Relaxed structures: amorphous Ge31Si19Te36S14

A learned potential made each cell by melting and quenching, and DFT then relaxed it at 0 K.

A cell of the glass, with its volume free (31 Ge, 14 S, 19 Si and 36 Te atoms), relaxed in r2SCAN+rVV10:
100
Lattice="14.3461 0 0 0 14.3461 0 0 0 14.3461" pbc="T T T"
Te 8.727 2.205 0.422
Ge 12.507 7.56 0.495
Te 0.616 6.685 0.923
Te 8.525 8.541 1.001
Te 5.01 10.511 0.952
Ge 1.534 9.107 1.191
Si 8.137 14.293 1.201
Ge 11.595 0.643 1.522
Te 12.025 9.955 1.595
Te 11.037 5.854 1.77
Ge 7.67 11.004 1.787
S 6.139 14.065 1.893
Te 1.042 1.761 2.054
Ge 13.339 4.264 2.178
S 7.161 4.97 2.224
Si 0.663 12.327 2.22
S 4.5 2.629 2.3
Si 3.474 9.295 2.647
S 3.801 5.826 2.657
Si 14.299 10.129 2.668
Ge 13.652 14.196 2.758
Te 9.795 13.538 2.941
S 11.667 2.637 2.979
Si 6.192 1.545 3.05
Ge 8.279 3.006 3.059
Si 5.324 4.425 3.05
Te 2.916 13.13 3.182
Ge 10.561 7.867 3.737
Ge 4.734 7.577 3.777
Si 3.156 10.904 4.368
Ge 0.563 8.539 4.466
Ge 7.405 7.547 4.583
Te 8.687 10.071 4.731
Si 12.651 2.454 4.887
Te 14.06 4.551 4.851
Si 13.904 0.431 5.043
S 5.662 0.711 5.016
S 5.858 4.243 5.183
Te 9.701 5.789 5.36
S 5.032 10.782 5.48
Te 12.493 8.382 5.648
S 2.843 2.878 5.745
Te 1.189 10.749 5.916
Si 4.928 2.473 5.957
Te 3.265 7.273 6.023
Te 12.462 13.067 6.219
Ge 1.672 0.97 6.253
Te 10.647 2.6 6.393
Ge 12.072 5.848 6.696
Si 4.573 9.206 6.882
Te 8.628 13.663 7.084
Te 6.732 7.849 7.317
Ge 8.804 9.544 7.256
Te 3.461 13.853 7.485
Ge 11.032 0.379 7.67
Ge 5.835 2.459 8.258
Ge 11.235 9.643 8.333
Te 0.283 1.776 8.359
Te 7.869 4.128 8.47
Ge 1.573 6.323 8.696
S 3.913 10.027 8.716
Ge 8.182 11.504 8.788
Ge 7.178 0.458 9.004
Te 10.675 7.071 9.093
Ge 14.24 13.183 9.203
Ge 1.978 0.077 9.614
Te 4 5.698 9.643
Ge 2.282 8.668 9.558
S 11.633 3.15 9.745
Te 0.049 10.18 9.688
Te 5.877 12.739 9.937
Si 11.269 1.024 10.073
Ge 4.469 3.218 10.155
Te 10.298 11.434 10.375
Si 8.112 3.49 10.884
Si 12.14 6.411 11.041
Te 8.866 0.977 11.096
Si 2.811 1.775 11.112
Ge 13.166 14.315 11.216
Te 0.32 6.502 11.283
S 1.222 3.169 11.51
Si 11.389 4.264 11.543
Te 7.274 9.16 11.732
Te 3.382 8.478 12.015
Ge 13.942 9.033 12.012
S 9.343 4.724 12.089
Te 6.039 3.367 12.244
Si 14.203 1.8 12.428
Ge 5.964 11.499 12.501
Ge 11.646 8.139 12.612
S 2.042 11.831 12.92
Ge 9.703 9.846 12.96
Si 1.613 9.754 13.232
Te 12.593 12.617 13.224
Te 3.687 0.852 13.283
Te 12.413 3.159 13.561
Te 8.269 12.493 13.711
Ge 1.207 0.68 14.066
Ge 6.133 8.132 14.111
Si 0.599 12.731 14.23

A cell of the glass, with its volume free (31 Ge, 14 S, 19 Si and 36 Te atoms), relaxed in r2SCAN+rVV10:
100
Lattice="14.3564 0 0 0 14.3564 0 0 0 14.3564" pbc="T T T"
Si 10.107 8.534 0.042
Si 2.781 8.552 0.029
Ge 0.571 5.209 0.086
S 6.78 5.099 0.839
Te 2.922 6.193 0.839
Si 11.003 6.523 0.791
S 14.004 11.467 0.795
Ge 3.219 0.613 0.899
Te 5.926 0.803 1.183
Si 0.525 3.02 1.202
Te 13.432 7.069 1.174
Si 1.686 11.459 1.278
Te 8.129 11.588 1.531
Te 9.329 2.262 1.862
S 2.421 9.572 1.889
Si 9.682 9.665 2.026
Te 2.815 3.084 2.336
Te 11.583 13.778 2.274
Si 8.069 4.382 2.358
Ge 9.778 6.021 2.852
Ge 12.952 11.639 2.898
Te 13.162 3.1 2.996
S 11.501 9.839 3.142
Te 1.822 13.207 3.163
Te 8.224 8.082 3.312
Ge 9.286 13.117 3.256
Ge 5.925 1.671 3.644
Ge 8.3 0.923 3.899
Ge 14.005 5.487 3.988
S 5.648 12.62 4.15
Te 6.522 4.182 4.302
Ge 1.434 2.136 4.52
Si 3.829 13.423 4.841
Te 11.451 6.079 4.905
Ge 2.953 6.177 4.956
Ge 0.233 11.704 5.033
Ge 3.951 1.435 5.19
Te 1.09 8.214 5.295
Te 5.498 9.506 5.502
Te 9.214 11.633 5.514
Te 9.956 1.399 5.895
Te 13.643 14.123 5.892
Te 1.213 4.32 6.06
Ge 6.518 12.009 6.258
Te 2.751 12.56 6.969
Ge 6.511 7.551 7.124
Si 9.948 13.532 7.085
Te 5.725 1.188 7.169
Si 3.973 10.41 7.316
Te 12.475 10.457 7.263
Ge 10.664 4.901 7.472
Ge 2.346 8.665 7.518
Te 3.899 6.588 7.579
Si 12.223 12.967 7.6
Te 8.099 3.986 8.081
Te 9.746 7.306 8.085
Te 13.725 6.493 8.438
Te 12.717 2.435 8.58
S 2.338 1.252 8.893
Ge 8.606 13.769 9.12
Si 4.368 1.829 9.189
Si 5.233 10.889 9.25
Te 7.043 9.195 9.266
S 4.605 3.953 9.449
Si 0.845 8.342 9.36
Ge 8.716 1.868 9.645
Ge 13.43 9.934 9.67
Si 12.7 13.269 9.893
Ge 8.236 6.016 9.962
Ge 6.292 12.979 10.038
Ge 10.883 2.715 10.412
Si 13.536 1.024 10.554
S 1.292 4.03 10.659
S 3.622 10.589 10.665
S 14.089 11.856 10.665
Ge 10.454 5.098 10.848
Ge 12.518 6.409 10.781
Ge 11.561 8.713 10.761
Ge 1.529 1.592 11.012
Te 10.375 13.013 10.982
Ge 5.276 0.67 11.064
Si 3.387 4.493 11.12
S 3.686 6.629 11.251
Si 1.682 7.419 11.38
Ge 9.428 10.018 11.353
Te 7.432 1.881 11.922
Ge 0.199 5.64 12.035
Te 6.804 11.899 12.434
Te 12.201 1.816 12.524
Si 4.505 10.882 12.608
Ge 3.445 1.358 12.731
S 3.982 3.607 12.929
S 1.361 8.982 12.852
Te 8.089 8.096 13.022
Ge 7.669 5.271 13.06
Te 11.695 10.034 13.136
Te 2.705 12.455 13.524
Te 10.302 4.623 13.578
S 4.763 9.105 13.756
Te 0.252 0.895 14.34

A cell of the glass, with its volume free (31 Ge, 14 S, 19 Si and 36 Te atoms), relaxed in r2SCAN+rVV10:
100
Lattice="14.4311 0 0 0 14.4311 0 0 0 14.4311" pbc="T T T"
Te 13.043 2.873 0.04
Ge 2.239 5.374 0.027
Te 6.574 6.474 1.014
Te 11.532 9.187 1.042
Ge 4.671 2.888 1.067
Te 1.432 8.351 1.185
Si 11.009 3.521 1.324
Ge 7.009 3.867 1.384
Te 5.305 0.331 1.508
Ge 0.351 4.27 1.478
Te 2.382 11.452 1.579
Te 9.753 14.235 1.767
Te 0.969 0.539 2.207
S 11.095 5.442 2.271
Ge 13.511 8.049 2.262
Ge 11.712 12.315 2.328
S 7.621 11.635 2.522
Si 13.209 5.704 2.643
Ge 3.19 13.657 2.93
Ge 10.211 2.058 3.025
Ge 3.457 3.21 3.208
Ge 1.033 2.893 3.47
Ge 7.878 2.856 3.521
Te 3.425 5.808 3.53
Te 4.811 9.264 3.468
Ge 13.268 13.881 3.612
Ge 6.591 0.754 3.894
Te 8.826 8.2 3.93
Si 7.228 10.079 3.871
Ge 8.579 13.16 4.048
Ge 6.535 6.724 4.231
S 13.897 9.074 4.192
S 13.826 5.545 4.697
Te 10.845 11.396 4.734
Te 12.068 1.518 4.786
Si 4.708 1.979 4.835
Ge 3.49 14.426 5.459
Si 13.457 7.499 5.574
Te 7.717 4.412 5.656
Te 14.172 12.52 5.742
Si 5.124 9.704 5.934
S 6.931 10.839 5.891
Ge 3.691 5.771 6.181
S 11.497 7.504 6.33
Ge 5.166 3.763 6.371
Te 0.845 2.544 6.627
Ge 1.325 14.387 6.695
S 3.369 10.542 6.844
Ge 11.525 13.114 6.784
S 5.091 13.565 6.843
Te 5.778 7.429 6.91
Ge 12.647 3.267 7.289
Ge 1.374 5.339 7.299
Te 0.765 8.014 7.315
Te 8.586 0.196 7.778
Si 3.972 12.223 8.089
Te 10.909 10.792 8.327
Ge 12.141 7.993 8.526
Te 4.854 3.099 8.858
S 9.49 3.662 8.87
Te 2.032 13.503 9.023
Te 12.465 1.166 9.105
Te 13.401 5.262 9.064
Si 9.986 1.672 9.289
Ge 2.635 4.443 9.331
Te 9.457 7.234 9.427
Te 7.135 10.321 9.483
S 3.357 7.948 9.781
Si 4.892 11.279 10.079
Te 14.222 10.533 10.198
Si 8.021 14.079 10.192
S 5.953 0.176 10.514
Te 1.354 2.549 10.643
Ge 10.578 4.954 10.555
Si 10.557 10.942 10.834
Ge 13.167 3.288 10.891
Si 8.398 11.923 11.004
Ge 3.167 6.106 11.121
Si 3.694 9.544 11.141
S 9.377 0.964 11.222
Si 10.046 8.679 11.455
Te 6.385 4.848 11.648
Si 5.31 12.919 11.702
S 11.839 7.614 12.016
Si 12.636 11.146 12.035
Ge 1.608 10.216 12.057
Te 0.686 6.118 12.319
Ge 8.787 5.291 12.396
Te 3.202 13.901 12.758
S 8.673 8.87 13.041
Ge 4.726 6.279 13.211
Te 4.981 8.942 13.205
Te 7.222 12.267 13.225
Si 0.541 8.481 13.288
Si 12.705 9.137 13.257
Te 3.08 3.006 13.387
Te 13.644 13.067 13.438
Si 1.607 12.09 13.611
Te 9.017 3.158 14.123
Ge 9.068 6.925 14.312

A cell of the glass, with its volume free (31 Ge, 14 S, 19 Si and 36 Te atoms), relaxed in r2SCAN+rVV10:
100
Lattice="14.3636 0 0 0 14.3636 0 0 0 14.3636" pbc="T T T"
Ge 13.857 0.694 0.063
S 3.317 3.715 0.1
Ge 4.661 13.949 0.22
Te 0.115 4.517 0.484
Ge 12.989 6.566 0.517
S 3.69 7.185 0.543
Si 9.963 8.349 0.483
Si 7.207 6.091 0.792
Te 9.316 4.567 1.005
Si 11.204 10.269 0.952
Te 7.553 8.588 1.133
Ge 8.154 0.489 1.728
Ge 10.865 6.558 1.776
Te 14.179 8.669 1.788
Ge 10.27 13.621 1.83
Ge 4.79 2.892 1.883
Te 6.39 12.887 2.017
Ge 12.697 14.224 2.08
S 6.061 5.353 2.464
Si 4.238 6.543 2.475
Te 2.773 0.735 2.779
Te 14.019 12.194 3.137
Ge 12.076 10.042 3.343
S 4.476 8.42 3.434
Te 2.543 5.053 3.62
Te 12.805 1.76 3.84
Te 7.5 1.955 3.779
Te 10.214 7.481 4.115
Te 9.927 12.24 4.138
Ge 6.271 14.141 4.48
S 3.421 11.861 4.696
Si 3.866 13.981 4.7
Ge 0.001 14.233 4.996
S 6.603 10.588 5.135
S 13.771 6.017 5.28
Si 4.807 7.724 5.434
Si 7.703 12.412 5.354
Si 3.751 5.645 5.735
S 6.886 7.358 5.728
Ge 11.937 7.105 6.112
S 5.309 4.23 6.151
Si 4.756 11.021 6.177
Te 8.906 4.373 6.657
Ge 12.61 13.272 6.675
S 3.909 9.135 6.764
Te 2.972 0.539 6.863
Te 10.807 1.195 6.852
Si 6.727 5.628 6.996
Te 0.122 10.767 7.054
Ge 0.332 5.336 7.195
Ge 12.283 9.338 7.267
Ge 10.971 11.465 7.342
Te 0.174 2.721 7.443
Te 6.767 1.392 7.484
S 2.521 5.878 7.462
Ge 8.659 12.279 7.526
Si 10.554 5.953 7.781
Si 4.88 0.033 8.439
Ge 8.914 0.159 8.416
Si 5.054 12.045 8.353
Te 9.336 8.02 8.469
Ge 12.169 2.545 8.718
S 13.773 13.852 8.693
Te 14.048 6.88 9.162
Te 7.18 11.007 9.243
Te 6.115 6.377 9.308
Si 11.272 4.617 9.63
Ge 11.749 8.688 9.623
Ge 14.104 11.62 9.696
Ge 1.889 2.859 9.844
Ge 4.24 4.538 9.861
Te 3.214 11.193 9.975
Te 11.321 11.391 10.006
Si 12.632 0.688 10.151
Ge 3.67 0.98 10.318
Te 8.752 0.279 10.926
Te 9.276 4.004 10.979
Ge 13.09 5.294 11.161
Te 0.272 1.426 11.518
Te 5.482 2.465 11.609
Te 3.061 6.307 11.604
Ge 3.272 13.302 11.73
Ge 11.16 13.86 11.784
Ge 0.869 4.243 12.162
Te 14.082 9.042 12.155
Ge 4.873 10.23 12.305
Te 9.951 7.73 12.422
Te 5.843 12.803 12.386
Si 12.436 7.163 12.567
Ge 11.044 4.095 12.986
Te 13.792 12.558 13.17
S 6.317 5.452 13.317
Si 4.171 5.468 13.706
Te 11.283 1.484 13.757
S 7.869 1.422 14.079
Ge 2.235 13.063 14.147
Si 5.721 1.785 14.183
Si 13.291 10.272 14.246
Te 2.994 10.526 14.159
Te 9.657 11.961 14.268

A cell of the glass, with its volume free (31 Ge, 14 S, 19 Si and 36 Te atoms), relaxed in r2SCAN+rVV10:
100
Lattice="14.5258 0 0 0 14.5258 0 0 0 14.5258" pbc="T T T"
S 3.332 7.859 0.257
Te 5.988 13.992 0.333
Ge 11.263 4.272 0.508
Te 13.8 8.642 0.485
Ge 13.55 1.304 0.669
Si 4.845 6.445 0.791
S 3.882 4.555 1.054
Ge 12.251 6.569 1.087
Te 10.841 1.328 1.322
S 6.994 2.986 1.415
Ge 9.054 13.206 1.415
Te 7.626 10.605 1.63
Ge 8.757 5.498 2.136
Si 6.22 1.163 2.168
Si 5.221 3.707 2.5
Te 2.426 10.469 2.481
Si 0.615 8.716 2.554
Te 11.218 11.848 2.608
Te 6.334 7.057 2.749
Te 0.088 2.935 2.84
Te 10.471 7.455 2.842
Ge 13.736 5.446 2.864
S 4.381 1.792 3.023
Te 1.614 6.486 3.241
S 7.526 0.328 3.687
Ge 9.425 10.134 3.799
Te 14.258 13.955 3.775
Ge 10.999 1.471 3.966
Si 11.796 13.726 4.202
S 13.966 9.335 4.251
Ge 5.536 5.087 4.502
Si 1.248 10.401 4.698
Si 8.697 1.831 4.751
Te 8.233 4.359 4.785
Ge 13.048 2.71 4.962
Te 12.641 5.323 5.309
Si 0.607 12.412 5.585
Te 7.921 11.661 5.709
Te 2.729 13.684 5.953
Ge 0.736 6.425 6.118
Te 2.864 9.18 6.186
Te 6.979 7.881 6.292
S 1.963 4.377 6.357
Te 11.18 8.821 6.372
Ge 11.712 13.308 6.528
Te 5.85 0.404 6.86
Ge 8.381 1.014 7.045
Si 13.833 1.711 7.118
Ge 9.378 13.244 7.183
Ge 13.584 12.023 7.394
S 11.924 0.802 7.545
Ge 8.672 9.652 7.504
Ge 1.282 0.449 7.704
Te 5.38 4.648 8.039
Si 12.413 10.05 8.188
Si 2.861 4.136 8.275
Te 10.231 4.56 8.382
Ge 5.648 8.072 8.53
Ge 1.888 9.708 8.568
Ge 9.33 7.182 8.701
Ge 8.67 2.569 9.01
Te 14.247 6.413 9.085
Ge 4.967 0.98 9.214
Ge 2.67 1.88 9.203
Te 6.275 10.57 9.151
Si 14.22 8.958 9.255
Ge 0.213 13.192 9.279
Te 13.799 2.847 9.473
Ge 3.345 7.972 9.507
Si 2.169 5.867 9.745
Te 2.517 11.947 9.68
Te 9.305 12.619 9.701
Ge 6.335 2.913 9.759
Si 11.219 10.983 10.068
Te 7.105 6.945 10.438
S 10.837 7.438 10.495
Si 7.664 9.442 10.946
Ge 0.074 0.552 10.961
Te 10.104 1.561 10.971
Ge 13.249 11.93 10.977
Ge 11.413 4.019 11.096
Te 5.595 13.771 11.064
Si 10.054 9.272 11.21
S 3.863 8.872 11.518
Ge 1.772 2.233 11.592
Te 14.185 9.533 11.714
Te 2.592 5.211 12.13
Te 6.128 3.124 12.403
S 6.815 10.193 12.748
Te 12.954 13.949 12.65
Si 3.992 7.23 12.829
Si 4.968 0.831 12.913
Te 9.448 4.898 13.126
S 2.948 1.082 13.331
Ge 8.651 2.284 13.272
Te 9.658 12.748 13.348
S 10.071 9.018 13.374
Te 13.338 3.445 13.513
S 5.941 6.551 13.5
Si 8.628 10.546 13.849

A cell of the glass, with its volume free (31 Ge, 14 S, 19 Si and 36 Te atoms), relaxed in r2SCAN+rVV10:
100
Lattice="14.2681 0 0 0 14.2681 0 0 0 14.2681" pbc="T T T"
Te 5.974 9.282 0.181
Ge 9.783 1.453 0.343
S 11.876 2.497 0.296
Si 11.574 4.558 0.478
Te 9.996 9.564 0.653
Te 7.319 13.02 0.687
Te 0.342 6.933 0.907
S 9.651 5.297 0.975
Si 7.77 10.641 1.296
Te 2.969 9.93 1.833
S 7.223 3.674 2.121
Si 1.576 13.958 2.076
Ge 0.928 3.265 2.272
Te 3.875 5.868 2.372
S 4.576 1.626 2.495
Si 8.865 2.302 2.469
Te 13.075 5.155 2.493
Te 13.322 10.359 2.683
Ge 2.021 7.704 2.775
Ge 1.297 11.651 2.945
Te 13.857 0.968 2.984
S 7.397 10.402 3.405
Si 6.264 2.409 3.532
Si 3.379 0.235 3.551
S 7.73 0.875 3.698
Te 10.655 12.891 3.735
Te 10.664 3.078 4.065
S 4.335 12.713 4.27
Te 9.753 7.107 4.385
Si 8.999 11.149 4.621
Si 4.593 5.771 4.768
S 5.934 7.453 5.047
Si 12.717 9.692 5.05
Te 1.15 3.567 5.073
Si 2.439 11.951 5.054
Ge 1.488 7.762 5.226
Si 5.786 3.819 5.322
Si 10.376 9.345 5.377
Ge 2.729 1.41 5.546
S 13.522 7.771 5.605
Ge 9.869 1.021 5.655
Si 7.754 6.687 5.886
S 7.641 4.545 6.149
Ge 2.601 5.659 6.149
Ge 11.619 12.656 6.244
S 7.92 11.97 6.284
Te 2.706 9.812 6.404
S 13.368 11.206 6.413
Te 1.714 13.642 6.834
Te 12.414 0.84 6.899
Te 4.701 2.315 7.061
Te 11.831 4.748 7.281
Ge 9.902 9.421 7.765
Ge 9.666 11.982 7.76
Te 8.509 1.866 8.03
Si 8.179 7.71 8.002
Te 5.808 8.44 8.433
Ge 3.005 4.95 8.615
Te 1.195 2.875 8.68
Ge 10.053 3.836 8.981
Ge 13.714 4.727 9.09
Te 11.895 8.391 9.119
Te 0.973 6.846 9.277
Ge 9.738 14.033 9.348
Ge 8.734 5.892 9.555
Ge 12.131 0.47 9.692
Te 0.521 12.066 9.844
Te 6.384 4.716 9.915
Te 3.736 0.578 10.242
Ge 3.168 12.194 10.569
S 11.213 11.732 10.703
Te 3.22 9.124 10.815
Ge 10.967 2.512 10.85
Si 5.605 8.289 10.927
Te 6.748 11.996 10.869
Si 11.311 9.666 11.187
Ge 12.881 3.958 11.262
Ge 3.003 3.173 11.37
Te 7.181 1.562 11.508
Ge 8.701 13.657 11.612
Si 13.144 11.933 11.689
Ge 0.658 0.634 11.813
Ge 9.572 6.599 11.812
Si 5.675 6.12 11.872
Ge 1.533 7.398 11.99
Ge 7.031 9.764 12.14
Ge 9.374 8.991 12.443
Ge 9.17 2.756 12.623
Te 12.138 6.085 12.649
Ge 5.095 14.219 12.602
Te 0.588 3.239 12.81
Te 13.274 9.648 12.775
Te 3.438 5.73 12.915
Si 8.675 5.022 13.31
Te 3.175 12.181 13.313
Te 12.959 13.758 13.352
S 6.668 5.583 13.731
Te 3.918 2.2 13.766
Ge 2.035 0.204 13.946
Ge 9.863 13.23 13.957
